Relaxed point defects in Sn3GeO5 (P21)

Each is one defect in a periodic cell, named by the atoms that it adds and removes. Nearby atoms may have rearranged, and its site needn't be the most stable one. Unless it was free, the lattice is the bulk crystal's, which may come from another functional.

As in place of one Ge atom (AsGe7O40Sn24, charge +1), relaxed in r2SCAN:
72
Lattice="0.6618 0 -10.975 0.3309 -10.0368 -5.4875 -10.4516 0 -5.4737" pbc="T T T"
O -7.76 -9.082 -20.348
As -7.176 -9.795 -18.91
O -5.588 -9.29 -18.521
O -8.137 -9.2 -17.612
O -2.833 -9.126 -17.544
O -8.813 -3.335 -17.223
Sn -4.409 -5.021 -16.455
Sn -1.852 -7.508 -16.203
Sn -7.209 -7.52 -16.113
O 0.017 -8.361 -15.686
O -5.332 -8.355 -15.642
O -6.015 -4.103 -15.358
O -8.15 -9.073 -14.906
O -2.744 -9.073 -14.887
O -8.682 -4.265 -14.451
O -3.279 -4.256 -14.467
O -6.832 -6.535 -14.037
O -1.435 -6.536 -14.039
Ge -7.022 -4.764 -14.028
Ge -1.625 -4.766 -14.035
Sn 0.508 -7.523 -13.773
Sn -4.853 -7.522 -13.715
Sn -4.298 -2.523 -13.67
Sn -9.781 -2.606 -13.627
O -7.643 -1.444 -13.498
Ge -7.526 -9.789 -13.393
Ge -2.118 -9.796 -13.375
O -5.882 -9.257 -12.936
O -0.476 -9.253 -12.939
O -0.979 -4.05 -12.536
O -6.37 -4.046 -12.535
O -8.544 -9.129 -12.063
O -3.145 -9.122 -12.069
O -3.773 -3.332 -11.752
O -9.136 -3.339 -11.716
Sn -1.894 -2.506 -11.283
Sn -7.249 -2.528 -11.224
Sn -4.733 -5.002 -10.981
Sn 0.65 -5.005 -10.998
Sn -10.101 -5.017 -10.935
Sn -4.607 -0.012 -10.771
Sn -7.562 -7.508 -10.714
Sn -2.207 -7.525 -10.685
O -0.332 -8.37 -10.186
O -5.684 -8.328 -10.222
O -6.337 -4.074 -9.871
O -0.909 -4.063 -9.858
O -3.123 -9.048 -9.396
O -8.988 -4.245 -8.972
O -3.59 -4.24 -8.984
O -7.143 -6.523 -8.574
O -1.765 -6.516 -8.538
Ge -7.332 -4.76 -8.536
Ge -1.936 -4.751 -8.549
Sn -5.178 -7.521 -8.303
Sn 0.193 -7.524 -8.289
Sn -9.993 -2.519 -8.155
Sn -4.601 -2.533 -8.14
Ge -2.492 -9.786 -7.905
O -8.029 -1.519 -7.926
O -2.622 -1.522 -7.909
O -0.841 -9.25 -7.456
O -1.238 -3.995 -7.086
O -6.677 -4.047 -7.044
O -4.059 -3.364 -6.245
Sn -7.591 -2.504 -5.766
Sn -2.2 -2.513 -5.751
Sn -5.068 -0.001 -5.465
Sn 0.307 -0.007 -5.459
O -1.281 -4.111 -4.398
O -2.979 -1.515 -2.434
Sn -0.088 -0.002 -0.087

As in place of one Ge atom (AsGe7O40Sn24, charge -1), loosely relaxed in r2SCAN:
72
Lattice="0.6618 0 -10.975 0.3309 -10.0368 -5.4875 -10.4516 0 -5.4737" pbc="T T T"
O -7.842 -8.824 -20.254
As -7.193 -9.793 -18.874
O -5.668 -9.005 -18.356
O -2.868 -9.083 -17.567
O -8.233 -9.023 -17.614
O -8.774 -3.393 -17.107
Sn -9.707 -10.01 -16.406
Sn -4.403 -9.931 -16.362
Sn -1.846 -7.483 -16.122
Sn -7.223 -7.415 -16.114
O 0.02 -8.367 -15.68
O -5.319 -8.213 -15.631
O -6.101 -4.245 -15.487
O -2.731 -9.059 -14.901
O -8.091 -9.048 -14.905
O -8.968 -4.796 -14.46
O -3.278 -4.241 -14.478
O -6.846 -6.506 -14.089
O -1.448 -6.514 -14.053
Ge -7.148 -4.683 -14.051
Ge -1.619 -4.75 -14.048
O -7.548 -2.825 -13.891
Sn 0.627 -7.539 -13.778
Sn -9.663 -2.83 -13.756
Sn -4.932 -7.41 -13.688
Sn -4.273 -2.564 -13.634
Ge -7.511 -9.764 -13.376
Ge -2.092 -9.764 -13.393
O -2.384 -1.51 -13.4
O -5.875 -9.204 -12.922
O -0.449 -9.228 -12.939
O -0.981 -4.01 -12.56
O -6.255 -4.409 -12.47
O -3.105 -9.116 -12.06
O -8.524 -9.132 -12.026
O -9.128 -3.452 -11.742
O -3.756 -3.37 -11.722
Sn -7.171 -2.633 -11.635
Sn -1.885 -2.543 -11.24
Sn 0.608 -5.132 -11.05
Sn 0.606 -0.003 -11.004
Sn -4.718 -9.988 -10.948
Sn -4.757 -5.048 -10.946
Sn -10.087 -5.038 -10.84
Sn -7.576 -7.47 -10.681
Sn -2.144 -7.531 -10.696
O -5.716 -8.338 -10.159
O -0.277 -8.367 -10.132
O -1.044 -4.174 -9.936
O -6.309 -3.942 -9.913
O -3.083 -9.06 -9.415
O -8.976 -4.177 -8.922
O -3.646 -4.218 -8.888
O -7.108 -6.383 -8.588
Ge -7.281 -4.621 -8.569
O -1.786 -6.543 -8.524
Ge -1.994 -4.779 -8.532
Sn -5.198 -7.427 -8.275
Sn 0.17 -7.534 -8.2
Sn -4.636 -2.464 -8.129
Sn -9.949 -2.482 -8.038
Ge -2.519 -9.782 -7.892
O -8.012 -1.485 -7.926
O -2.591 -1.493 -7.927
O -0.856 -9.316 -7.424
O -1.285 -4.057 -7.067
O -6.567 -3.923 -7.095
O -4.07 -3.247 -6.209
Sn -2.142 -2.477 -5.819
Sn -5.065 -4.987 -5.593
Sn -7.582 -2.52 -5.561
O -1.265 -4.068 -4.386

As in place of one Ge atom (AsGe7O40Sn24, atomic moments summing to 0.8 μB), loosely relaxed in r2SCAN:
72
Lattice="0.6618 0 -10.975 0.3309 -10.0368 -5.4875 -10.4516 0 -5.4737" pbc="T T T"
O -8.079 -8.906 -20.376
As -7.069 -9.824 -19.019
O -5.457 -9.19 -18.265
O -8.062 -9.213 -17.671
O -2.742 -9.126 -17.51
O -8.825 -3.319 -17.225
Sn -4.438 -5 -16.463
Sn -4.353 -10.027 -16.39
Sn -7.187 -7.559 -16.187
Sn -1.93 -7.465 -16.155
O -0.066 -8.31 -15.736
O -5.336 -8.356 -15.613
O -6.019 -4.057 -15.342
O -8.129 -9.08 -14.924
O -2.79 -9.038 -14.862
O -8.682 -4.267 -14.452
O -3.274 -4.221 -14.475
O -6.815 -6.524 -14.063
O -1.468 -6.529 -14.028
Ge -7.019 -4.761 -14.026
Ge -1.63 -4.766 -14.031
Sn 0.565 -7.553 -13.827
Sn -4.856 -7.525 -13.723
Sn -9.752 -2.583 -13.622
Sn -4.286 -2.515 -13.642
Ge -7.511 -9.783 -13.403
Ge -2.114 -9.79 -13.395
O -7.742 -1.524 -13.364
O -0.445 -9.284 -12.997
O -5.865 -9.264 -12.924
O -6.379 -4.06 -12.517
O -0.971 -4.039 -12.541
O -8.519 -9.118 -12.073
O -3.102 -9.144 -12.039
O -9.155 -3.361 -11.71
O -3.763 -3.37 -11.749
Sn -1.892 -2.516 -11.258
Sn -7.276 -2.512 -11.233
Sn -4.755 -5.032 -10.975
Sn 0.657 -5.01 -11.002
Sn -10.085 -0.005 -11.03
Sn -10.105 -5.029 -10.918
Sn -7.596 -7.511 -10.696
Sn -2.193 -7.539 -10.695
O -0.3 -8.378 -10.247
O -5.767 -8.42 -10.128
O -0.923 -4.102 -9.871
O -6.32 -4.095 -9.849
O -3.121 -9.044 -9.381
O -3.585 -4.253 -8.989
O -8.984 -4.247 -8.968
Ge -1.937 -4.78 -8.55
O -7.155 -6.532 -8.536
O -1.745 -6.543 -8.543
Ge -7.331 -4.768 -8.526
Sn -5.155 -7.522 -8.27
Sn 0.228 -7.549 -8.334
Sn -9.998 -2.51 -8.167
Sn -4.592 -2.527 -8.171
Ge -2.448 -9.781 -7.902
O -8.027 -1.512 -7.918
O -2.626 -1.518 -7.929
O -0.776 -9.277 -7.52
O -1.269 -4.039 -7.07
O -6.705 -4.036 -7.026
O -4.07 -3.358 -6.261
Sn -7.612 -2.484 -5.764
Sn -2.197 -2.527 -5.769
Sn 0.287 -9.983 -5.501
Sn -5.064 -0.011 -5.452
O -1.279 -4.111 -4.391
O -2.975 -1.51 -2.425
